Relaxed structures: R-3m CuGaO2(01-12) on P63/mmc MoSe2(0001)

4 cells of CuGaO2(01-12) on 7 of MoSe2(0001), with [2-1-10] along [1-100]; the film is strained by −3.1% and −3.2% in the plane and +3.3% along its normal. The learned potential PET-MAD placed the film on the substrate, for up to three pairs of terminations. DFT then relaxed up to 6 Å on each side of the interface, with the rest of the substrate held and the rest of the film rigid, and the same atoms of each slab alone.

The interface (36 Cu, 36 Ga, 28 Mo, 72 O and 56 Se atoms), relaxed in r2SCAN+rVV10:
228
Lattice="0 5.733 0 -11.5849 -2.8665 0 0 0 60.48" pbc="T T F"
Se -9.925 -1.911 6.684
Se -11.58 0.955 6.684
Se -8.27 0.955 6.684
Se -4.96 0.955 6.684
Se -1.65 0.955 6.684
Se -6.615 3.822 6.684
Se -3.305 3.822 6.684
Mo -11.582 -0.956 8.339
Mo -8.272 -0.956 8.339
Mo -4.962 -0.956 8.339
Mo -9.927 1.91 8.339
Mo -6.617 1.91 8.339
Mo -3.307 1.91 8.339
Mo -1.652 4.777 8.339
Se -9.928 -1.912 9.988
Se -11.583 0.954 9.988
Se -8.273 0.954 9.988
Se -4.963 0.954 9.988
Se -1.653 0.954 9.988
Se -6.617 3.821 9.988
Se -3.308 3.821 9.988
Se -8.275 -0.956 13.272
Se -4.965 -0.956 13.272
Se -9.93 1.911 13.272
Se -6.62 1.911 13.272
Se -3.31 1.911 13.272
Se 0 1.911 13.272
Se -1.655 4.777 13.272
Mo -9.93 -1.911 14.932
Mo -8.275 0.955 14.932
Mo -4.965 0.956 14.932
Mo -1.655 0.956 14.932
Mo -6.62 3.822 14.932
Mo -3.31 3.822 14.932
Mo 0 3.822 14.932
Se -8.275 -0.956 16.591
Se -4.965 -0.956 16.591
Se -9.93 1.911 16.591
Se -6.62 1.911 16.591
Se -3.31 1.911 16.591
Se 0 1.911 16.591
Se -1.655 4.777 16.591
Se -9.93 -1.911 19.835
Se -8.275 0.955 19.835
Se -4.965 0.956 19.835
Se -1.655 0.956 19.835
Se -6.62 3.822 19.835
Se -3.31 3.822 19.835
Se 0 3.822 19.835
Mo -8.275 -0.956 21.495
Mo -4.965 -0.956 21.495
Mo -9.93 1.911 21.495
Mo -6.62 1.911 21.495
Mo -3.31 1.911 21.495
Mo 0 1.911 21.495
Mo -1.655 4.777 21.495
Se -9.93 -1.911 23.154
Se -8.275 0.955 23.154
Se -4.965 0.956 23.154
Se -1.655 0.956 23.154
Se -6.62 3.822 23.154
Se -3.31 3.822 23.154
Se 0 3.822 23.154
Se -8.279 -0.951 26.386
Se -4.968 -0.952 26.389
Se -9.936 1.916 26.386
Se -6.623 1.919 26.382
Se -3.316 1.917 26.391
Se -0.008 1.916 26.386
Se -1.657 4.785 26.386
Mo -9.941 -1.907 28.04
Mo -8.276 0.968 28.039
Mo -4.977 0.958 28.042
Mo -1.658 0.963 28.047
Mo -6.621 3.824 28.046
Mo -3.312 3.831 28.045
Mo -0.002 3.822 28.044
Se -8.287 -0.945 29.667
Se -4.966 -0.95 29.719
Se -9.931 1.915 29.709
Se -6.621 1.916 29.702
Se -3.33 1.917 29.692
Se -0.006 1.915 29.715
Se -1.647 4.786 29.68
O -7.986 0.465 32.338
O -2.196 0.459 32.333
O -7.989 3.322 32.326
O -2.195 3.328 32.33
Cu -6.262 0.464 32.944
Cu -0.47 0.461 32.939
Cu -6.264 3.324 32.935
Cu -0.471 3.328 32.94
Ga -8.985 -0.973 32.984
Ga -9.009 1.894 32.963
Ga -3.206 1.894 32.967
Ga -3.203 4.76 32.98
O -10.293 -2.403 33.442
O -10.294 0.457 33.442
O -4.501 0.461 33.442
O -4.501 3.327 33.44
O -8.61 -0.974 34.893
O -8.614 1.894 34.884
O -2.819 1.895 34.886
O -2.819 4.759 34.891
Ga -9.802 -2.407 35.431
Ga -9.801 0.461 35.431
Ga -4.008 0.461 35.431
Ga -4.01 3.325 35.431
Cu -6.887 -0.973 35.482
Cu -6.89 1.894 35.471
Cu -1.096 1.894 35.475
Cu -1.096 4.759 35.477
O -10.952 -0.973 36.037
O -5.158 -0.973 36.038
O -10.953 1.893 36.038
O -5.162 1.893 36.036
O -9.221 0.461 37.373
O -3.429 0.461 37.373
O -9.222 3.327 37.373
O -3.429 3.327 37.373
Ga -10.389 -0.973 37.969
Ga -4.597 -0.973 37.969
Cu -7.492 0.46 37.965
Cu -1.699 0.46 37.965
Ga -10.389 1.893 37.969
Ga -4.597 1.893 37.969
Cu -7.492 3.326 37.965
Cu -1.699 3.326 37.965
O -11.568 -2.411 38.549
O -11.568 0.455 38.549
O -5.776 0.455 38.549
O -5.776 3.322 38.549
O -9.922 -0.967 39.929
O -4.129 -0.967 39.929
O -9.922 1.9 39.929
O -4.129 1.9 39.929
Ga -11.1 -2.406 40.507
Cu -8.202 -0.974 40.504
Ga -11.1 0.46 40.507
Ga -5.307 0.46 40.507
Cu -8.202 1.893 40.504
Cu -2.41 1.893 40.504
Ga -5.307 3.326 40.507
Cu -2.41 4.759 40.504
O -6.486 -0.978 41.087
O -6.486 1.889 41.087
O -0.694 1.888 41.087
O -0.694 4.755 41.087
O -10.632 -2.4 42.468
O -10.632 0.466 42.468
O -4.84 0.466 42.468
O -4.84 3.333 42.468
Ga -6.018 -0.973 43.046
Cu -8.913 0.46 43.042
Cu -3.12 0.46 43.042
Ga -6.018 1.893 43.046
Ga -0.225 1.893 43.046
Cu -8.913 3.326 43.042
Cu -3.12 3.326 43.042
Ga -0.225 4.76 43.046
O -7.197 0.455 43.625
O -1.404 0.455 43.625
O -7.197 3.322 43.625
O -1.404 3.322 43.625
O -11.343 -0.967 45.006
O -5.55 -0.967 45.006
O -11.343 1.9 45.006
O -5.55 1.9 45.006
Cu -9.623 -0.974 45.58
Ga -6.728 0.46 45.584
Ga -0.936 0.46 45.584
Cu -9.623 1.893 45.58
Cu -3.831 1.893 45.58
Ga -6.728 3.326 45.584
Ga -0.936 3.326 45.584
Cu -3.831 4.76 45.58
O -7.907 -0.978 46.163
O -7.907 1.889 46.163
O -2.115 1.889 46.163
O -2.115 4.755 46.163
O -6.261 0.466 47.544
O -0.468 0.466 47.544
O -6.261 3.333 47.544
O -0.468 3.333 47.544
Cu -10.334 -2.407 48.119
Ga -7.439 -0.973 48.123
Cu -10.334 0.46 48.119
Cu -4.541 0.46 48.119
Ga -7.439 1.893 48.123
Ga -1.646 1.893 48.123
Cu -4.541 3.326 48.119
Ga -1.646 4.76 48.123
O -8.618 0.455 48.702
O -2.825 0.455 48.702
O -8.618 3.322 48.702
O -2.825 3.322 48.702
O -6.888 -0.976 50.046
O -6.888 1.89 50.046
O -1.096 1.89 50.046
O -1.096 4.757 50.046
Cu -10.951 -0.979 50.604
Cu -5.158 -0.979 50.604
Cu -10.951 1.888 50.604
Cu -5.158 1.888 50.604
Ga -8.033 0.458 50.661
Ga -2.241 0.458 50.661
Ga -8.033 3.324 50.661
Ga -2.241 3.324 50.661
O -9.226 -0.976 51.189
O -9.226 1.89 51.189
O -3.434 1.89 51.189
O -3.434 4.757 51.189
O -7.548 0.456 52.645
O -1.756 0.456 52.645
O -7.548 3.322 52.645
O -1.756 3.322 52.645
Cu -11.563 -2.412 53.13
Ga -8.863 -0.975 53.108
Cu -11.563 0.455 53.13
Cu -5.77 0.455 53.13
Ga -8.863 1.891 53.108
Ga -3.07 1.891 53.108
Cu -5.77 3.321 53.13
Ga -3.07 4.758 53.108
O -9.842 -2.409 53.792
O -9.842 0.458 53.792
O -4.05 0.458 53.792
O -4.05 3.324 53.792

The strained slab of R-3m CuGaO2(01-12) alone (36 Cu, 36 Ga and 72 O atoms), relaxed in r2SCAN+rVV10:
144
Lattice="0 5.733 0 -11.5849 -2.8665 0 0 0 34.56" pbc="T T F"
O -8.002 0.461 6.541
O -2.209 0.461 6.541
O -8.002 3.327 6.541
O -2.209 3.327 6.541
Ga -8.986 -0.973 7.216
Cu -6.284 0.461 7.192
Cu -0.491 0.461 7.192
Ga -8.986 1.894 7.216
Ga -3.194 1.894 7.216
Cu -6.284 3.327 7.192
Cu -0.491 3.327 7.192
Ga -3.194 4.761 7.216
O -10.303 -2.406 7.677
O -10.303 0.461 7.677
O -4.51 0.461 7.678
O -4.51 3.327 7.678
O -8.618 -0.972 9.128
O -8.618 1.894 9.128
O -2.826 1.894 9.128
O -2.826 4.761 9.128
Ga -9.813 -2.406 9.665
Cu -6.896 -0.973 9.72
Ga -9.813 0.461 9.665
Ga -4.021 0.461 9.665
Cu -6.896 1.894 9.72
Cu -1.104 1.894 9.72
Ga -4.021 3.327 9.665
Cu -1.104 4.761 9.72
O -10.959 -0.973 10.277
O -5.167 -0.973 10.277
O -10.959 1.894 10.277
O -5.167 1.894 10.277
O -9.223 0.462 11.608
O -3.431 0.462 11.608
O -9.223 3.328 11.608
O -3.431 3.328 11.608
Ga -10.391 -0.972 12.206
Ga -4.598 -0.972 12.206
Cu -7.494 0.461 12.202
Cu -1.701 0.461 12.202
Ga -10.391 1.894 12.206
Ga -4.598 1.894 12.206
Cu -7.494 3.327 12.202
Cu -1.701 3.327 12.202
O -11.57 -2.41 12.786
O -11.57 0.456 12.786
O -5.777 0.456 12.786
O -5.777 3.323 12.786
O -9.923 -0.966 14.166
O -4.131 -0.966 14.166
O -9.923 1.901 14.166
O -4.131 1.901 14.166
Ga -11.101 -2.405 14.745
Cu -8.204 -0.972 14.741
Ga -11.101 0.461 14.745
Ga -5.309 0.461 14.745
Cu -8.204 1.894 14.741
Cu -2.412 1.894 14.741
Ga -5.309 3.328 14.745
Cu -2.412 4.761 14.741
O -6.488 -0.977 15.324
O -6.488 1.89 15.324
O -0.695 1.89 15.324
O -0.695 4.756 15.324
O -10.634 -2.399 16.705
O -10.634 0.468 16.705
O -4.841 0.468 16.705
O -4.841 3.334 16.705
Ga -6.019 -0.972 17.283
Cu -8.914 0.461 17.279
Cu -3.122 0.461 17.279
Ga -6.019 1.894 17.283
Ga -0.227 1.894 17.283
Cu -8.914 3.327 17.279
Cu -3.122 3.327 17.279
Ga -0.227 4.761 17.283
O -7.198 0.456 17.862
O -1.406 0.456 17.862
O -7.198 3.323 17.862
O -1.406 3.323 17.862
O -11.344 -0.966 19.243
O -5.552 -0.966 19.243
O -11.344 1.901 19.243
O -5.552 1.901 19.243
Cu -9.625 -0.972 19.817
Ga -6.73 0.461 19.821
Ga -0.937 0.461 19.821
Cu -9.625 1.894 19.817
Cu -3.832 1.894 19.817
Ga -6.73 3.328 19.821
Ga -0.937 3.328 19.821
Cu -3.832 4.761 19.817
O -7.909 -0.977 20.401
O -7.909 1.89 20.401
O -2.116 1.89 20.401
O -2.116 4.756 20.401
O -6.262 0.467 21.781
O -0.47 0.468 21.781
O -6.262 3.334 21.781
O -0.47 3.334 21.781
Cu -10.335 -2.406 22.356
Ga -7.44 -0.972 22.36
Cu -10.335 0.461 22.356
Cu -4.543 0.461 22.356
Ga -7.44 1.894 22.36
Ga -1.648 1.894 22.36
Cu -4.543 3.327 22.356
Ga -1.648 4.761 22.36
O -8.619 0.456 22.939
O -2.827 0.456 22.939
O -8.619 3.323 22.939
O -2.827 3.323 22.939
O -6.89 -0.975 24.283
O -6.89 1.891 24.283
O -1.097 1.891 24.283
O -1.097 4.758 24.283
Cu -10.953 -0.978 24.841
Cu -5.16 -0.978 24.841
Cu -10.953 1.889 24.841
Cu -5.16 1.889 24.841
Ga -8.035 0.459 24.898
Ga -2.242 0.459 24.898
Ga -8.035 3.325 24.898
Ga -2.242 3.325 24.898
O -9.228 -0.975 25.426
O -9.228 1.892 25.426
O -3.436 1.892 25.426
O -3.436 4.758 25.426
O -7.55 0.457 26.882
O -1.758 0.457 26.882
O -7.55 3.323 26.882
O -1.758 3.323 26.882
Ga -8.864 -0.974 27.345
Ga -8.864 1.893 27.345
Ga -3.072 1.893 27.345
Ga -3.072 4.759 27.345
Cu -11.564 -2.41 27.367
Cu -11.564 0.456 27.367
Cu -5.772 0.456 27.367
Cu -5.772 3.323 27.367
O -9.844 -2.407 28.029
O -9.844 0.459 28.029
O -4.051 0.459 28.029
O -4.051 3.326 28.029
